Relaxed structures from a DFT study of P on Si's site next to Zr on Si's site in SiO2 (P3221)

They can include metastable forms, forms that only their symmetry keeps from distorting, and reference structures, such as a clean host or a free molecule. Many lattices were held, and may come from another functional. Learned potentials proposed many of the starting structures, and made any amorphous part.

A supercell with the defect (48 O, 1 P, 22 Si and 1 Zr atoms, charge +1), relaxed in r2SCAN:
72
Lattice="0 -8.5203 -5.416 0 8.5203 -5.416 9.8384 0 -5.416" pbc="T T T"
O 8.252 0.555 -13.778
O 8.669 3.082 -13.228
O 6.458 -1.261 -13.074
Si 9.655 -4.217 -12.687
Si 7.353 -0.025 -12.568
Si 9.578 4.242 -12.566
O 8.744 -3.05 -12.035
O 6.34 1.117 -12.034
O 8.63 5.396 -11.955
O 5.75 3.616 -11.663
O 3.273 -0.624 -11.479
O 8.281 -0.542 -11.35
Si 6.241 2.225 -10.884
Si 3.808 -1.997 -10.822
Si 8.754 -1.991 -10.812
Si 8.755 6.519 -10.793
O 2.753 2.732 -10.255
O 7.66 -6.111 -10.163
O 7.654 2.509 -10.191
O 5.263 -1.761 -10.146
O 5.156 1.833 -9.779
O 7.741 -2.53 -9.658
O 2.834 -2.5 -9.633
O 0.328 1.837 -9.645
O 7.951 5.989 -9.485
Si 1.347 -2.244 -9.055
Si 3.713 2.119 -9.112
Si 8.695 -6.546 -8.999
Si 6.288 -2.293 -9.037
Si 8.655 1.976 -9.021
Si 6.473 6.223 -8.889
O 3.068 0.741 -8.592
O 5.772 -3.791 -8.486
O 0.792 -3.615 -8.411
O 8.129 0.579 -8.393
O 5.788 4.844 -8.394
O 3.985 -5.5 -7.951
O 1.373 -1.113 -7.886
O 3.863 3.143 -7.878
O 8.729 3.131 -7.89
O 6.328 -1.283 -7.778
P 4.858 -4.378 -7.39
Si 2.191 0.179 -7.359
Si 7.254 -0.067 -7.196
Si 4.829 4.254 -7.222
O 3.94 -3.307 -6.852
O 1.211 1.285 -6.708
O 6.283 1.081 -6.625
O 3.917 5.405 -6.561
O 1.422 -7.321 -6.548
O 3.21 -0.247 -6.178
O 0.727 -4.822 -6.086
O 5.732 3.593 -6.054
O 8.186 -0.623 -6.001
O 0.666 3.695 -5.942
Si 6.232 2.185 -5.451
Si 1.293 -6.168 -5.421
Zr 3.868 -1.883 -5.414
Si 1.217 2.275 -5.423
O 0.433 6.761 -4.883
O 2.701 2.468 -4.791
O 0.379 -1.823 -4.747
O 5.625 -1.655 -4.691
O 5.184 1.625 -4.347
O 0.268 1.7 -4.251
O 2.767 -2.528 -3.976
Si 3.739 1.875 -3.72
Si 1.257 -2.288 -3.466
O 3.191 0.554 -2.995
O 0.683 -3.668 -2.885
O 1.261 -1.123 -2.341
Si 2.276 -0.009 -1.761

A supercell with the defect (48 O, 1 P, 22 Si and 1 Zr atoms, charge +1), relaxed in HSE06:
72
Lattice="0 -8.5203 -5.416 0 8.5203 -5.416 9.8384 0 -5.416" pbc="T T T"
O 8.253 0.568 -13.768
O 8.68 3.091 -13.237
O 6.468 -1.256 -13.084
Si 9.656 -4.215 -12.689
Si 7.358 -0.025 -12.569
Si 9.589 4.241 -12.568
O 8.751 -3.055 -12.028
O 6.342 1.105 -12.024
O 8.642 5.386 -11.946
O 5.758 3.601 -11.677
O 3.272 -0.637 -11.483
O 8.282 -0.549 -11.357
Si 6.235 2.218 -10.885
Si 3.805 -2.003 -10.822
Si 8.748 -1.994 -10.812
Si 8.756 6.513 -10.794
O 7.637 2.505 -10.18
O 2.737 2.742 -10.243
O 7.645 -6.112 -10.15
O 5.247 -1.756 -10.131
O 5.137 1.836 -9.794
O 7.725 -2.529 -9.672
O 0.313 1.841 -9.658
O 2.823 -2.511 -9.647
O 7.946 5.99 -9.493
Si 1.346 -2.242 -9.059
Si 3.706 2.13 -9.113
Si 8.691 -6.54 -8.999
Si 6.283 -2.286 -9.038
Si 8.647 1.984 -9.019
Si 6.475 6.223 -8.888
O 3.066 0.758 -8.584
O 5.776 -3.778 -8.48
O 0.789 -3.604 -8.407
O 8.134 0.592 -8.382
O 5.805 4.846 -8.38
O 3.991 -5.488 -7.965
O 1.387 -1.11 -7.899
O 8.729 3.143 -7.9
O 3.874 3.156 -7.888
O 6.338 -1.274 -7.786
P 4.867 -4.378 -7.392
Si 2.201 0.174 -7.359
Si 7.261 -0.066 -7.196
Si 4.841 4.253 -7.22
O 3.955 -3.314 -6.838
O 1.22 1.264 -6.693
O 6.291 1.071 -6.614
O 3.936 5.402 -6.556
O 1.433 -7.327 -6.535
O 3.223 -0.271 -6.194
O 0.727 -4.832 -6.101
O 5.733 3.579 -6.057
O 8.189 -0.635 -6.01
O 0.677 3.68 -5.956
Si 1.288 -6.169 -5.422
Zr 3.869 -1.891 -5.414
Si 6.227 2.176 -5.448
Si 1.214 2.265 -5.422
O 0.427 6.764 -4.878
O 2.689 2.46 -4.779
O 0.362 -1.819 -4.735
O 5.611 -1.671 -4.68
O 5.17 1.621 -4.355
O 0.252 1.705 -4.258
O 2.752 -2.516 -3.994
Si 3.735 1.878 -3.717
Si 1.253 -2.278 -3.467
O 3.199 0.565 -2.978
O 0.69 -3.654 -2.876
O 1.269 -1.112 -2.348
Si 2.282 -0.009 -1.757

A supercell with the defect (48 O, 1 P, 22 Si and 1 Zr atoms, charge +1), relaxed in PBEsol:
72
Lattice="0 -8.5203 -5.416 0 8.5203 -5.416 9.8384 0 -5.416" pbc="T T T"
O 8.248 0.535 -13.796
O 8.657 3.071 -13.216
O 6.443 -1.276 -13.057
Si 9.646 -4.218 -12.683
Si 7.346 -0.026 -12.57
Si 9.577 4.242 -12.57
O 6.322 1.126 -12.053
O 8.724 -3.039 -12.049
O 8.624 5.414 -11.978
O 5.748 3.635 -11.641
O 3.27 -0.598 -11.463
O 8.278 -0.521 -11.335
Si 6.248 2.227 -10.881
Si 3.807 -1.987 -10.823
Si 8.755 -1.985 -10.812
Si 8.757 6.526 -10.795
O 2.775 2.736 -10.273
O 7.684 -6.098 -10.184
O 5.276 -1.749 -10.16
O 7.678 2.516 -10.206
O 5.178 1.817 -9.755
O 2.846 -2.508 -9.62
O 7.756 -2.537 -9.641
O 0.35 1.822 -9.631
O 7.96 5.972 -9.482
Si 1.347 -2.249 -9.05
Si 3.717 2.109 -9.11
Si 8.702 -6.552 -9.001
Si 6.288 -2.296 -9.035
Si 8.661 1.967 -9.018
Si 6.472 6.217 -8.891
O 3.065 0.718 -8.606
O 5.77 -3.806 -8.498
O 0.79 -3.636 -8.423
O 8.127 0.556 -8.41
O 5.779 4.825 -8.416
O 3.969 -5.513 -7.929
O 1.362 -1.13 -7.86
O 3.843 3.129 -7.859
O 8.714 3.115 -7.869
O 6.306 -1.292 -7.759
P 4.851 -4.376 -7.384
Si 2.187 0.177 -7.353
Si 7.243 -0.065 -7.195
Si 4.818 4.257 -7.224
O 3.928 -3.289 -6.856
O 1.197 1.295 -6.717
O 1.405 -7.305 -6.575
O 6.265 1.099 -6.645
O 3.897 5.421 -6.581
O 3.213 -0.233 -6.16
O 0.723 -4.799 -6.062
O 8.18 -0.601 -5.984
O 5.729 3.619 -6.037
O 0.664 3.714 -5.925
Si 6.238 2.196 -5.453
Si 1.298 -6.164 -5.422
Zr 3.874 -1.875 -5.418
Si 1.222 2.283 -5.421
O 0.443 6.778 -4.888
O 0.396 -1.814 -4.764
O 2.721 2.486 -4.805
O 5.629 -1.641 -4.699
O 5.207 1.621 -4.33
O 0.291 1.69 -4.231
O 2.785 -2.531 -3.981
Si 3.744 1.871 -3.722
Si 1.264 -2.296 -3.473
O 3.19 0.533 -3.014
O 0.692 -3.693 -2.907
O 1.25 -1.139 -2.328
Si 2.268 -0.008 -1.766

A supercell with the defect (48 O, 1 P, 22 Si and 1 Zr atoms, charge +1), relaxed in RPBE:
72
Lattice="0 -8.5203 -5.416 0 8.5203 -5.416 9.8384 0 -5.416" pbc="T T T"
O 8.232 0.525 -13.818
O 8.647 3.059 -13.207
O 6.411 -1.275 -13.053
Si 9.651 -4.224 -12.672
Si 7.328 -0.022 -12.578
Si 9.569 4.242 -12.57
O 6.308 1.144 -12.06
O 8.716 -3.042 -12.048
O 8.611 5.419 -11.98
O 5.737 3.665 -11.604
O 3.277 -0.578 -11.463
O 8.272 -0.511 -11.341
Si 6.255 2.237 -10.87
Si 3.804 -1.979 -10.827
Si 8.756 -1.977 -10.813
Si 8.752 6.533 -10.791
O 2.799 2.721 -10.28
O 7.706 -6.075 -10.206
O 5.286 -1.744 -10.175
O 7.697 2.531 -10.21
O 5.206 1.799 -9.726
O 2.851 -2.506 -9.614
O 7.766 -2.537 -9.628
O 0.363 1.805 -9.63
O 7.954 5.966 -9.475
Si 3.729 2.088 -9.102
Si 8.705 -6.555 -9.009
Si 1.347 -2.253 -9.042
Si 6.286 -2.298 -9.035
Si 8.674 1.962 -9.016
Si 6.458 6.216 -8.894
O 3.076 0.686 -8.612
O 5.767 -3.82 -8.5
O 0.797 -3.656 -8.427
O 8.136 0.538 -8.426
O 5.758 4.815 -8.433
O 3.966 -5.542 -7.9
O 6.285 -1.288 -7.754
O 1.353 -1.143 -7.832
O 3.825 3.109 -7.841
O 8.714 3.098 -7.845
P 4.838 -4.378 -7.375
Si 2.187 0.174 -7.347
Si 7.239 -0.059 -7.202
Si 4.8 4.256 -7.225
O 3.89 -3.291 -6.877
O 6.261 1.122 -6.669
O 1.198 1.307 -6.724
O 1.398 -7.291 -6.601
O 3.868 5.424 -6.591
O 3.217 -0.215 -6.145
O 0.74 -4.781 -6.042
O 8.179 -0.584 -5.98
O 5.729 3.645 -6.03
O 0.675 3.734 -5.923
Si 6.248 2.213 -5.461
Si 1.31 -6.164 -5.424
Zr 3.865 -1.877 -5.416
Si 1.238 2.296 -5.421
O 0.442 6.793 -4.878
O 0.409 -1.795 -4.777
O 2.744 2.511 -4.81
O 5.631 -1.629 -4.71
O 5.232 1.618 -4.323
O 0.314 1.69 -4.223
O 2.788 -2.557 -3.967
Si 3.758 1.863 -3.726
Si 1.261 -2.302 -3.476
O 3.193 0.508 -3.043
O 0.677 -3.706 -2.926
O 1.238 -1.146 -2.321
Si 2.266 -0.007 -1.777
